Relaxed surfaces of Pt10Te17As3 (P-1)

Miller indices refer to the conventional cell with roughly a = 8.0 Å, b = 17.5 Å, c = 10.7 Å, alpha = 90.2°, beta = 90.0°, gamma = 96.6°. A slab's termination, or an adsorbate's site, needn't be the most stable one. Unless it was free, the lattice is the bulk crystal's, which may come from another functional.

A (001) slab (6 As, 20 Pt and 34 Te atoms), relaxed in RPBE with the first 20 atoms held:
60
Lattice="8.032 0 0 2.0093 17.3993 0 0 0 22.4906" pbc="T T F"
Te 4.015 5.822 9.944
Te 8.024 5.822 9.945
Te 2.002 2.325 9.979
Te 6.019 2.332 9.966
Te 2.005 9.212 10.035
Te 6.014 9.228 10.048
Te 4.01 12.728 10.014
Te 8.027 12.747 10.032
Te 1.977 16.207 9.989
Te 6.044 16.208 9.988
Te 2.008 4.67 12.538
Te 6.023 4.699 12.498
Te 4.019 1.16 12.561
Te 8.03 1.161 12.561
Te 2.004 11.564 12.571
Te 6.03 11.564 12.572
Te 4.018 15.043 12.552
As 4.017 8.14 12.768
As 8.034 8.134 12.771
As 8.035 15.058 12.757
Te 2.002 4.632 7.131
Te 6.019 4.63 7.127
Te 4.017 8.131 7.133
Te 8.02 8.148 7.149
Te 3.996 1.144 7.17
Te 8.04 1.143 7.17
Te 2.002 11.559 7.211
Te 6.019 11.56 7.211
Te 8.027 15.044 7.168
Te 4.011 15.051 7.178
Pt 2.003 6.958 8.534
Pt 6.019 6.959 8.545
Pt 4.01 3.485 8.566
Pt 8.028 3.483 8.565
Pt 4.011 10.399 8.626
Pt 8.026 10.412 8.643
Pt 2.002 13.894 8.597
Pt 6.02 13.894 8.597
Pt 4.011 17.372 8.608
Pt 8.027 17.386 8.573
Pt 2.008 0.037 13.922
Pt 3.987 3.485 13.898
Pt 8.061 3.487 13.898
Pt 2.01 7.043 13.91
Pt 6.025 7.033 13.91
Pt 4.017 10.362 13.934
Pt 8.033 10.357 13.942
Pt 1.978 13.913 13.931
Pt 6.058 13.913 13.929
Pt 8.034 17.364 13.927
As 2.01 9.259 15.037
As 6.024 9.253 15.031
As 2.008 2.343 15.076
Te 6.024 2.378 15.344
Te 4.011 5.815 15.319
Te 8.039 5.815 15.319
Te 2.004 16.233 15.325
Te 6.032 16.233 15.326
Te 4.018 12.709 15.391
Te 8.034 12.755 15.36

A (001) slab (6 As, 20 Pt and 34 Te atoms), relaxed in RPBE with the first 30 atoms held:
60
Lattice="8.032 0 0 2.0093 17.3993 0 0 0 22.4906" pbc="T T F"
Te 3.996 1.144 5.92
Te 8.04 1.143 5.92
Te 2.002 4.632 5.881
Te 6.019 4.63 5.877
Te 4.017 8.131 5.883
Te 8.02 8.148 5.899
Te 8.027 15.044 5.918
Te 4.011 15.051 5.928
Te 2.002 11.559 5.961
Te 6.019 11.56 5.961
Pt 4.01 3.485 7.316
Pt 8.028 3.483 7.315
Pt 2.003 6.958 7.284
Pt 6.019 6.959 7.295
Pt 2.002 13.894 7.347
Pt 6.02 13.894 7.347
Pt 8.027 17.386 7.323
Pt 4.011 10.399 7.376
Pt 8.026 10.412 7.393
Pt 4.011 17.372 7.358
Te 2.002 2.325 8.729
Te 6.019 2.332 8.716
Te 4.015 5.822 8.694
Te 8.024 5.822 8.695
Te 1.977 16.207 8.739
Te 6.044 16.208 8.738
Te 2.005 9.212 8.785
Te 6.014 9.228 8.798
Te 4.01 12.728 8.764
Te 8.027 12.747 8.782
Te 6.018 4.737 11.47
Te 2.001 4.687 11.553
Te 1.991 11.648 11.649
Te 6.03 11.651 11.649
Te 4.022 1.154 11.65
Te 8.013 1.156 11.652
Te 4.01 15.05 11.657
As 4.01 8.171 11.856
As 8.025 8.174 11.87
As 8.027 15.099 11.946
Pt 3.986 3.514 12.91
Pt 8.049 3.516 12.912
Pt 2.001 0.058 13.01
Pt 6.016 7.05 12.951
Pt 2.003 7.059 12.954
Pt 4.011 10.406 12.98
Pt 8.026 10.405 13.003
Pt 6.018 0.001 13.056
Pt 1.975 13.95 13.059
Pt 6.047 13.951 13.058
As 2.002 2.393 14.11
As 2.006 9.285 14.083
As 6.015 9.277 14.078
Te 4.006 5.82 14.346
Te 8.029 5.824 14.348
Te 6.017 2.459 14.393
Te 2.011 16.277 14.449
Te 6.011 16.278 14.45
Te 4.011 12.713 14.5
Te 8.027 12.775 14.473

A (001) slab (6 As, 20 Pt and 34 Te atoms), relaxed in RPBE with the first 30 atoms held:
60
Lattice="8.032 0 0 2.0093 17.3993 0 0 0 22.4906" pbc="T T F"
Te 4.018 12.709 5.849
Te 6.024 2.378 5.896
Te 4.011 5.815 5.922
Te 8.039 5.815 5.922
Te 8.034 12.755 5.881
Te 2.004 16.233 5.915
Te 6.032 16.233 5.915
As 2.008 2.343 6.165
As 2.01 9.259 6.203
As 6.024 9.253 6.21
Pt 2.008 0.037 7.318
Pt 3.987 3.485 7.342
Pt 8.061 3.487 7.342
Pt 2.01 7.043 7.33
Pt 6.025 7.033 7.331
Pt 4.017 10.362 7.307
Pt 8.033 10.357 7.299
Pt 1.978 13.913 7.31
Pt 6.058 13.913 7.311
Pt 8.034 17.364 7.313
As 4.017 8.14 8.472
As 8.034 8.134 8.469
As 8.035 15.058 8.484
Te 4.019 1.16 8.68
Te 8.03 1.161 8.68
Te 2.008 4.67 8.703
Te 6.023 4.699 8.743
Te 2.004 11.564 8.669
Te 6.03 11.564 8.668
Te 4.018 15.043 8.688
Te 2.01 9.202 11.504
Te 6.024 9.202 11.506
Te 4.018 12.708 11.538
Te 8.033 12.719 11.521
Te 2.009 2.283 11.581
Te 6.025 2.287 11.594
Te 4.025 5.75 11.569
Te 8.025 5.748 11.57
Te 1.999 16.182 11.554
Te 6.037 16.182 11.553
Pt 4.018 10.374 12.914
Pt 8.033 10.382 12.902
Pt 2.009 13.865 12.944
Pt 6.025 13.865 12.944
Pt 4.018 17.341 12.948
Pt 4.016 3.44 12.983
Pt 8.033 3.439 12.984
Pt 2.008 6.916 12.961
Pt 6.025 6.913 12.964
Pt 8.034 17.347 12.968
Te 2.009 11.532 14.333
Te 6.026 11.532 14.334
Te 4.007 1.105 14.384
Te 8.042 1.103 14.385
Te 2.008 4.609 14.399
Te 6.025 4.602 14.408
Te 4.019 8.083 14.373
Te 8.03 8.096 14.363
Te 4.017 15.017 14.37
Te 8.033 15.013 14.374

A (001) slab with H added as an adsorbate (6 As, 1 H, 20 Pt and 34 Te atoms), relaxed in RPBE with the first 30 atoms held:
61
Lattice="8.032 0 0 2.0093 17.3993 0 0 0 22.4906" pbc="T T F"
Te 3.996 1.144 5.92
Te 8.04 1.143 5.92
Te 2.002 4.632 5.881
Te 6.019 4.63 5.877
Te 4.017 8.131 5.883
Te 8.02 8.148 5.899
Te 8.027 15.044 5.918
Te 4.011 15.051 5.928
Te 2.002 11.559 5.961
Te 6.019 11.56 5.961
Pt 4.01 3.485 7.316
Pt 8.028 3.483 7.315
Pt 2.003 6.958 7.284
Pt 6.019 6.959 7.295
Pt 2.002 13.894 7.347
Pt 6.02 13.894 7.347
Pt 8.027 17.386 7.323
Pt 4.011 10.399 7.376
Pt 8.026 10.412 7.393
Pt 4.011 17.372 7.358
Te 2.002 2.325 8.729
Te 6.019 2.332 8.716
Te 4.015 5.822 8.694
Te 8.024 5.822 8.695
Te 1.977 16.207 8.739
Te 6.044 16.208 8.738
Te 2.005 9.212 8.785
Te 6.014 9.228 8.798
Te 4.01 12.728 8.764
Te 8.027 12.747 8.782
Te 2.025 4.654 11.544
Te 6.039 4.717 11.471
Te 6.054 11.675 11.576
Te 4.045 1.132 11.672
Te 8.033 1.134 11.669
Te 2.014 11.598 11.684
Te 4.023 15.032 11.673
As 4.014 8.154 11.782
As 8.068 8.156 11.796
As 8.059 15.081 11.956
Pt 4.01 3.498 12.919
Pt 8.07 3.5 12.918
Pt 6.04 7.028 12.904
Pt 2.025 7.054 12.899
Pt 2.021 0.035 13.028
Pt 4.029 10.386 12.968
Pt 8.05 10.386 12.989
Pt 1.998 13.915 13.078
Pt 6.069 13.932 13.053
Pt 8.051 17.376 13.077
As 6.035 9.257 13.974
As 2.023 2.372 14.117
As 2.026 9.252 14.102
Te 4.029 5.83 14.319
Te 8.053 5.831 14.321
Te 6.04 2.441 14.41
Te 4.049 12.676 14.503
Te 8.035 12.74 14.472
Te 2.032 16.247 14.467
Te 6.032 16.248 14.464
H 6.021 9.153 15.517

A (001) slab with H added as an adsorbate (6 As, 1 H, 20 Pt and 34 Te atoms), relaxed in RPBE with the first 30 atoms held:
61
Lattice="8.032 0 0 2.0093 17.3993 0 0 0 22.4906" pbc="T T F"
Te 3.996 1.144 5.92
Te 8.04 1.143 5.92
Te 2.002 4.632 5.881
Te 6.019 4.63 5.877
Te 4.017 8.131 5.883
Te 8.02 8.148 5.899
Te 8.027 15.044 5.918
Te 4.011 15.051 5.928
Te 2.002 11.559 5.961
Te 6.019 11.56 5.961
Pt 4.01 3.485 7.316
Pt 8.028 3.483 7.315
Pt 2.003 6.958 7.284
Pt 6.019 6.959 7.295
Pt 2.002 13.894 7.347
Pt 6.02 13.894 7.347
Pt 8.027 17.386 7.323
Pt 4.011 10.399 7.376
Pt 8.026 10.412 7.393
Pt 4.011 17.372 7.358
Te 2.002 2.325 8.729
Te 6.019 2.332 8.716
Te 4.015 5.822 8.694
Te 8.024 5.822 8.695
Te 1.977 16.207 8.739
Te 6.044 16.208 8.738
Te 2.005 9.212 8.785
Te 6.014 9.228 8.798
Te 4.01 12.728 8.764
Te 8.027 12.747 8.782
Te 6.037 4.757 11.525
Te 2.013 4.665 11.587
Te 4.052 1.136 11.654
Te 8.034 1.141 11.656
Te 4.046 15.01 11.681
Te 2.013 11.584 11.763
Te 6.056 11.597 11.756
As 3.99 8.132 11.93
As 8.018 8.174 12.022
As 8.061 15.067 11.974
Pt 4.002 3.483 12.934
Pt 8.061 3.491 12.942
Pt 2.025 0.04 13.01
Pt 1.998 7.022 13.015
Pt 6.005 7.028 13.044
Pt 4.027 10.356 13.077
Pt 2.019 13.93 13.1
Pt 6.08 13.935 13.106
Pt 8.054 17.377 13.064
Pt 8.109 10.423 13.162
As 2.018 2.359 14.122
As 2.05 9.225 14.242
Te 6.032 2.421 14.416
Te 3.984 5.757 14.413
Te 8.033 5.778 14.407
As 5.647 9.035 14.461
H 7.111 9.888 14.497
Te 2.045 16.271 14.46
Te 6.033 16.278 14.463
Te 4.054 12.71 14.569
Te 8.074 12.832 14.554
